Relaxed surfaces of Al2LaN3 (Cmc21)

Miller indices refer to the conventional cell with roughly a = 10.3 Å, b = 6.0 Å, c = 5.3 Å. A slab's termination, or an adsorbate's site, needn't be the most stable one. Unless it was free, the lattice is the bulk crystal's, which may come from another functional.

A (110) slab (12 Al, 6 La and 18 N atoms), relaxed in r2SCAN:
36
Lattice="5.3289 0 0 0 5.8725 0 0 0 29.2082" pbc="T T F"
La 2.555 1.137 7.789
N 1.901 4.793 7.923
Al 0.126 4.99 8.157
N 4.883 0.83 8.283
N 4.53 3.794 9.155
Al 2.664 4.008 9.451
Al 5.293 2.146 9.572
N 1.87 2.277 9.797
N 2.522 5.177 10.976
Al 2.645 1.219 11.192
N 4.507 1.626 11.225
La 5.14 5.149 11.196
N 1.823 1.62 12.849
Al 5.303 1.99 12.863
La 2.514 3.933 13.178
N 5.152 3.808 13.403
N 4.48 0.852 14.133
Al 2.633 1.054 14.467
Al 5.297 5.163 14.741
N 1.815 5.365 15.075
N 2.488 2.409 15.805
La 5.179 2.284 16.03
Al 2.639 4.227 16.345
N 4.487 4.597 16.359
La 2.475 1.068 18.012
N 1.843 4.591 17.983
Al 5.309 4.998 18.016
N 5.186 1.04 18.233
N 4.535 3.94 19.412
Al 2.629 4.071 19.636
Al 5.328 2.209 19.757
N 1.866 2.423 20.053
N 2.219 5.387 20.925
Al 2.791 1.227 21.051
N 4.565 1.424 21.285
La 5.22 5.08 21.419

A (100) slab (12 Al, 6 La and 18 N atoms), relaxed in r2SCAN with the first 12 atoms held:
36
Lattice="5.3289 0 0 0 5.8148 0 0 0 29.1239" pbc="T T F"
La 5.189 1.198 12.922
N 2.485 1.409 12.922
N 5.15 4.406 12.922
La 2.524 4.617 12.922
Al 2.643 1.953 14.745
Al 5.308 3.862 14.745
N 4.497 2.181 15.047
N 1.833 3.634 15.047
N 1.833 0.726 15.9
N 4.497 5.089 15.9
Al 5.308 0.955 16.202
Al 2.643 4.86 16.202
La 2.46 1.686 7.74
La 5.124 4.129 7.74
N 5.17 1.766 7.846
N 2.506 4.049 7.846
Al 5.323 1.012 9.6
Al 2.658 4.803 9.6
N 1.89 0.74 9.849
N 4.554 5.075 9.849
N 4.527 2.166 10.837
N 1.862 3.649 10.837
Al 2.663 1.953 11.088
Al 5.328 3.862 11.088
La 2.528 1.694 17.995
La 5.192 4.121 17.995
N 5.167 1.453 18.051
N 2.502 4.362 18.051
Al 0.008 0.918 19.947
Al 2.673 4.897 19.947
N 1.879 0.766 20.162
N 4.543 5.049 20.162
N 4.476 2.158 21.02
N 1.812 3.657 21.02
Al 2.695 2.1 21.079
Al 0.03 3.715 21.079

A (010) slab (16 Al, 8 La and 24 N atoms), relaxed in r2SCAN:
48
Lattice="5.3289 0 0 0 10.2045 0 0 0 25.8171" pbc="T T F"
N 4.502 2.087 7.835
N 4.502 8.118 7.835
La 2.674 5.102 8.228
La 0.016 0 8.505
Al 2.884 1.758 8.477
Al 2.884 8.446 8.477
N 2.505 0 8.803
N 4.964 5.102 8.802
Al 5.272 3.275 9.022
Al 5.272 6.93 9.022
N 1.813 3.028 9.194
N 1.813 7.177 9.194
N 4.427 2.917 10.708
N 4.427 7.288 10.708
Al 2.599 3.302 10.953
Al 2.599 6.902 10.953
La 2.537 0 11.376
N 2.459 5.102 11.435
N 5.14 0 11.557
La 5.113 5.102 11.618
Al 5.266 1.84 11.954
Al 5.266 8.365 11.954
N 1.773 2.185 12.177
N 1.773 8.019 12.177
N 4.437 2.185 13.64
N 4.437 8.019 13.64
Al 2.601 1.84 13.863
Al 2.601 8.365 13.863
La 2.448 5.102 14.199
N 2.475 0 14.26
La 5.202 0 14.441
N 5.123 5.102 14.383
Al 5.263 3.302 14.864
Al 5.263 6.902 14.864
N 1.762 2.917 15.109
N 1.762 7.288 15.109
N 4.478 3.028 16.623
N 4.478 7.177 16.623
Al 2.607 3.275 16.795
Al 2.607 6.93 16.795
N 5.169 0 17.014
N 2.299 5.102 17.016
La 2.68 0 17.312
Al 0.22 1.758 17.34
Al 0.22 8.446 17.34
La 0.009 5.102 17.589
N 1.838 2.087 17.982
N 1.838 8.118 17.982

A (310) slab (16 Al, 8 La and 24 N atoms), relaxed in r2SCAN:
48
Lattice="5.3289 0 0 0 10.1049 0 0 0 25.9133" pbc="T T F"
La 5.298 3.603 7.704
N 2.153 3.733 7.944
N 1.931 9.946 8.027
Al 0.196 10.043 8.34
Al 0.08 6.933 8.601
N 1.853 6.865 8.732
N 4.564 8.533 8.699
Al 2.676 8.519 8.939
Al 2.585 5.187 9.058
N 4.523 5.411 9.136
N 5.135 1.553 9.196
La 2.579 1.708 9.2
N 1.83 4.732 10.767
N 2.541 8.89 10.847
Al 5.3 5.035 10.864
Al 5.281 1.924 11.145
La 5.176 8.766 11.178
N 4.447 3.522 11.541
N 1.767 1.827 11.62
Al 2.606 3.48 11.909
La 2.497 6.654 12.019
Al 2.605 0.195 12.058
N 5.112 6.481 12.134
N 4.424 0.647 12.253
N 1.76 9.792 13.66
N 2.447 3.958 13.779
Al 5.27 0.139 13.855
La 5.162 3.784 13.894
Al 5.27 6.958 14.005
N 4.432 8.612 14.294
N 1.783 6.916 14.373
La 2.511 1.673 14.735
Al 2.617 8.515 14.769
Al 2.636 5.404 15.049
N 5.206 1.549 15.066
N 4.494 5.707 15.146
La 5.243 8.731 16.714
N 2.47 8.885 16.718
N 1.859 5.028 16.777
Al 5.249 5.252 16.855
Al 0.011 1.92 16.975
N 1.899 1.906 17.214
N 4.517 3.574 17.181
Al 2.745 3.506 17.312
Al 2.86 0.396 17.574
N 4.595 0.492 17.886
N 4.817 6.706 17.97
La 2.633 6.836 18.209
